Relaxed structures from a DFT study of CH3 adsorbed on Si0.5Ge0.5(100)-(2×1), with one H on each dimer atom

They can include metastable forms and reference structures, such as a clean host or a free molecule. Learned potentials proposed many of the starting structures, and made any amorphous part.

A slab (CGe28H27Si28, net moment 1 μB), relaxed in r2SCAN+rVV10 with the first 32 atoms held:
84
Lattice="11.0667 0 0 0 11.0667 0 0 0 28" pbc="T T F"
H 3.598 0.842 5.015
H 9.121 0.841 5.006
H 4.704 1.916 5.021
H 10.257 1.954 5.036
H 0.807 3.582 5.037
H 6.372 3.599 5.017
H 1.93 4.685 5.029
H 7.483 4.721 5.046
H 9.133 6.326 5.044
H 3.584 6.371 5
H 4.724 7.489 5.036
H 10.237 7.505 5.044
H 0.831 9.102 5.049
H 6.342 9.119 5.042
H 1.928 10.234 5.017
H 7.467 10.225 5.018
Ge 2.767 0 5.959
Ge 8.3 0 5.959
Si 0 2.767 5.959
Ge 5.533 2.767 5.959
Ge 2.767 5.533 5.959
Si 8.3 5.533 5.959
Si 0 8.3 5.959
Si 5.533 8.3 5.959
Si 1.383 1.383 7.343
Ge 6.917 1.383 7.343
Si 4.15 4.15 7.343
Ge 9.683 4.15 7.343
Si 1.383 6.917 7.343
Si 6.917 6.917 7.343
Ge 4.15 9.683 7.343
Ge 9.683 9.683 7.343
Si 2.742 2.8 8.673
Si 0.033 5.519 8.705
Ge 5.529 5.538 8.723
Ge 2.754 8.278 8.742
Si 8.266 8.283 8.687
Si 5.542 11.065 8.714
Ge 11.063 0.046 8.758
Ge 8.334 2.739 8.789
Ge 4.144 1.413 10.029
Ge 9.637 6.874 10.033
Si 1.373 4.13 10.093
Si 6.934 4.166 10.057
Si 1.396 9.704 10.053
Ge 6.9 9.66 10.119
Si 9.716 1.397 10.231
Ge 4.158 6.92 10.228
Ge 5.575 2.822 11.431
Si 8.231 5.508 11.426
Ge 11.052 8.321 11.36
Si 2.771 11.063 11.355
Si 0.07 2.771 11.544
Ge 2.709 5.472 11.591
Si 5.549 8.334 11.61
Ge 8.335 11.018 11.594
Si 1.462 1.294 12.816
Ge 9.674 4.215 12.849
Si 4.079 9.775 12.828
Ge 6.843 1.38 12.924
Si 6.948 6.873 12.865
Ge 1.288 6.981 12.916
Si 9.779 9.605 12.903
Ge 4.208 4.112 12.97
Si 4.987 0.449 14.112
Ge 3.259 2.184 14.147
Si 10.527 6.053 14.133
Ge 8.796 7.785 14.12
Ge 2.256 8.881 14.108
Si 0.504 10.598 14.058
Ge 8.361 2.726 14.246
Si 5.403 5.749 14.252
H 4.357 6.788 14.51
H 9.336 1.784 14.999
H 5.339 0.034 15.501
H 10.866 5.662 15.533
H 0.168 10.997 15.456
H 2.826 2.499 15.589
H 8.399 8.165 15.556
H 2.648 8.55 15.557
H 6.849 4.459 15.827
C 6.038 5.184 15.924
H 5.229 4.719 16.493
H 6.407 6.043 16.488

A slab (CGe28H27Si28, net moment 1 μB), relaxed in r2SCAN+rVV10 with the first 32 atoms held:
84
Lattice="11.0667 0 0 0 11.0667 0 0 0 28" pbc="T T F"
H 3.598 0.842 5.015
H 9.121 0.841 5.006
H 4.704 1.916 5.021
H 10.257 1.954 5.036
H 0.807 3.582 5.037
H 6.372 3.599 5.017
H 1.93 4.685 5.029
H 7.483 4.721 5.046
H 9.133 6.326 5.044
H 3.584 6.371 5
H 4.724 7.489 5.036
H 10.237 7.505 5.044
H 0.831 9.102 5.049
H 6.342 9.119 5.042
H 1.928 10.234 5.017
H 7.467 10.225 5.018
Ge 2.767 0 5.959
Ge 8.3 0 5.959
Si 0 2.767 5.959
Ge 5.533 2.767 5.959
Ge 2.767 5.533 5.959
Si 8.3 5.533 5.959
Si 0 8.3 5.959
Si 5.533 8.3 5.959
Si 1.383 1.383 7.343
Ge 6.917 1.383 7.343
Si 4.15 4.15 7.343
Ge 9.683 4.15 7.343
Si 1.383 6.917 7.343
Si 6.917 6.917 7.343
Ge 4.15 9.683 7.343
Ge 9.683 9.683 7.343
Si 2.73 2.791 8.673
Si 0.045 5.528 8.703
Ge 5.532 5.535 8.72
Ge 2.755 8.276 8.744
Si 8.274 8.296 8.685
Si 5.533 11.053 8.715
Ge 11.062 0.048 8.763
Ge 8.332 2.741 8.785
Ge 4.092 1.362 10.024
Ge 9.689 6.927 10.023
Si 1.367 4.125 10.097
Si 6.934 4.165 10.056
Si 1.397 9.703 10.057
Ge 6.907 9.664 10.127
Si 9.712 1.401 10.231
Ge 4.163 6.918 10.226
Ge 5.534 2.773 11.36
Si 8.286 5.547 11.354
Ge 0.022 8.363 11.422
Si 2.734 11.021 11.416
Si 0.048 2.786 11.553
Ge 2.722 5.465 11.588
Si 5.569 8.31 11.613
Ge 8.313 11.045 11.602
Si 1.428 1.317 12.835
Ge 9.639 4.24 12.843
Si 6.996 6.839 12.837
Si 4.123 9.749 12.843
Ge 6.827 1.432 12.921
Ge 4.223 4.073 12.939
Ge 1.308 6.953 12.937
Si 9.745 9.637 12.921
Si 4.996 0.46 14.11
Ge 3.255 2.181 14.147
Ge 7.783 3.317 14.141
Si 6.073 5.068 14.093
Si 10.521 6.05 14.137
Ge 8.795 7.786 14.124
Si 10.986 0.112 14.189
Ge 2.628 8.521 14.213
H 10.002 1.114 14.709
H 0.59 10.577 15.376
H 5.352 0.06 15.504
H 5.75 5.462 15.497
H 10.849 5.649 15.537
H 2.848 2.53 15.588
H 8.178 2.988 15.589
H 8.362 8.139 15.556
H 4.029 6.992 15.701
C 3.365 7.833 15.902
H 3.926 8.62 16.404
H 2.55 7.499 16.544

A slab (CGe28H27Si28, net moment 1 μB), relaxed in r2SCAN+rVV10 with the first 32 atoms held:
84
Lattice="11.0667 0 0 0 11.0667 0 0 0 28" pbc="T T F"
H 3.598 0.842 5.015
H 9.121 0.841 5.006
H 4.704 1.916 5.021
H 10.257 1.954 5.036
H 0.807 3.582 5.037
H 6.372 3.599 5.017
H 1.93 4.685 5.029
H 7.483 4.721 5.046
H 9.133 6.326 5.044
H 3.584 6.371 5
H 4.724 7.489 5.036
H 10.237 7.505 5.044
H 0.831 9.102 5.049
H 6.342 9.119 5.042
H 1.928 10.234 5.017
H 7.467 10.225 5.018
Ge 2.767 0 5.959
Ge 8.3 0 5.959
Si 0 2.767 5.959
Ge 5.533 2.767 5.959
Ge 2.767 5.533 5.959
Si 8.3 5.533 5.959
Si 0 8.3 5.959
Si 5.533 8.3 5.959
Si 1.383 1.383 7.343
Ge 6.917 1.383 7.343
Si 4.15 4.15 7.343
Ge 9.683 4.15 7.343
Si 1.383 6.917 7.343
Si 6.917 6.917 7.343
Ge 4.15 9.683 7.343
Ge 9.683 9.683 7.343
Si 2.723 2.807 8.675
Si 0.053 5.51 8.705
Ge 5.552 5.527 8.723
Ge 2.735 8.286 8.74
Si 8.256 8.305 8.69
Si 5.55 11.046 8.714
Ge 0.005 0.025 8.76
Ge 8.325 2.76 8.784
Ge 4.116 1.382 9.983
Ge 9.664 6.898 9.984
Si 1.371 4.127 10.14
Si 6.96 4.187 10.103
Si 1.37 9.672 10.099
Si 9.721 1.406 10.181
Ge 4.157 6.917 10.177
Ge 6.904 9.668 10.172
Ge 5.535 2.781 11.36
Si 8.325 5.578 11.421
Ge 11.01 8.281 11.428
Si 2.763 11.051 11.355
Ge 8.344 0.034 11.594
Si 0.024 2.743 11.553
Ge 2.746 5.513 11.591
Si 5.502 8.299 11.607
Si 1.458 1.289 12.812
Si 6.942 6.858 12.84
Si 4.075 9.77 12.832
Ge 6.829 1.442 12.921
Ge 4.222 4.082 12.935
Ge 9.669 4.211 12.873
Si 9.76 9.668 12.903
Ge 1.298 6.955 12.954
Si 5.001 0.45 14.096
Ge 3.267 2.173 14.13
Si 6.059 5.073 14.114
Ge 2.26 8.875 14.126
Si 0.512 10.603 14.074
Ge 7.778 3.322 14.157
Ge 8.288 8.306 14.161
Si 0.141 5.36 14.295
H 1.192 4.329 14.559
H 7.399 9.157 15.096
H 5.349 0.045 15.489
H 5.716 5.479 15.509
H 0.168 11.016 15.467
H 2.849 2.504 15.571
H 8.159 2.97 15.606
H 2.666 8.56 15.577
H 9.737 6.631 15.867
C 10.552 5.912 15.963
H 10.185 5.045 16.518
H 0.289 6.374 16.541

A slab (CGe28H27Si28, net moment 1 μB), relaxed in r2SCAN+rVV10 with the first 32 atoms held:
84
Lattice="11.0667 0 0 0 11.0667 0 0 0 28" pbc="T T F"
H 3.598 0.842 5.015
H 9.121 0.841 5.006
H 4.704 1.916 5.021
H 10.257 1.954 5.036
H 0.807 3.582 5.037
H 6.372 3.599 5.017
H 1.93 4.685 5.029
H 7.483 4.721 5.046
H 9.133 6.326 5.044
H 3.584 6.371 5
H 4.724 7.489 5.036
H 10.237 7.505 5.044
H 0.831 9.102 5.049
H 6.342 9.119 5.042
H 1.928 10.234 5.017
H 7.467 10.225 5.018
Ge 2.767 0 5.959
Ge 8.3 0 5.959
Si 0 2.767 5.959
Ge 5.533 2.767 5.959
Ge 2.767 5.533 5.959
Si 8.3 5.533 5.959
Si 0 8.3 5.959
Si 5.533 8.3 5.959
Si 1.383 1.383 7.343
Ge 6.917 1.383 7.343
Si 4.15 4.15 7.343
Ge 9.683 4.15 7.343
Si 1.383 6.917 7.343
Si 6.917 6.917 7.343
Ge 4.15 9.683 7.343
Ge 9.683 9.683 7.343
Si 2.725 2.807 8.675
Si 0.049 5.512 8.703
Ge 5.535 5.533 8.722
Ge 2.754 8.278 8.741
Si 8.258 8.302 8.688
Si 5.549 11.048 8.714
Ge 11.064 0.047 8.759
Ge 8.333 2.74 8.787
Ge 4.117 1.383 9.988
Ge 9.663 6.897 9.988
Si 1.366 4.127 10.133
Si 6.937 4.163 10.062
Si 1.395 9.703 10.052
Si 9.717 1.4 10.23
Ge 4.163 6.918 10.221
Ge 6.905 9.667 10.166
Ge 5.536 2.785 11.371
Si 8.274 5.543 11.367
Ge 11.053 8.326 11.354
Si 2.765 11.057 11.356
Si 0.039 2.764 11.583
Ge 2.725 5.491 11.611
Si 5.537 8.309 11.637
Ge 8.343 11.056 11.63
Si 1.459 1.286 12.828
Si 6.984 6.846 12.846
Si 4.079 9.773 12.833
Ge 6.836 1.429 12.933
Ge 9.637 4.232 12.86
Ge 1.284 6.988 12.917
Si 9.783 9.607 12.904
Ge 4.218 4.08 12.952
Si 4.995 0.452 14.103
Ge 3.264 2.174 14.147
Si 6.054 5.088 14.111
Si 10.523 6.061 14.128
Ge 8.797 7.788 14.115
Ge 2.266 8.871 14.117
Si 0.51 10.584 14.069
Ge 7.772 3.323 14.171
H 5.348 0.036 15.492
H 5.705 5.503 15.502
H 10.866 5.685 15.528
H 8.379 8.161 15.546
H 0.163 10.977 15.465
H 2.852 2.508 15.588
H 0.031 2.774 15.579
H 2.663 8.529 15.562
C 10.985 2.899 16.656
H 9.984 3.267 16.872
H 0.655 3.616 17.013
H 0.071 1.94 17.146
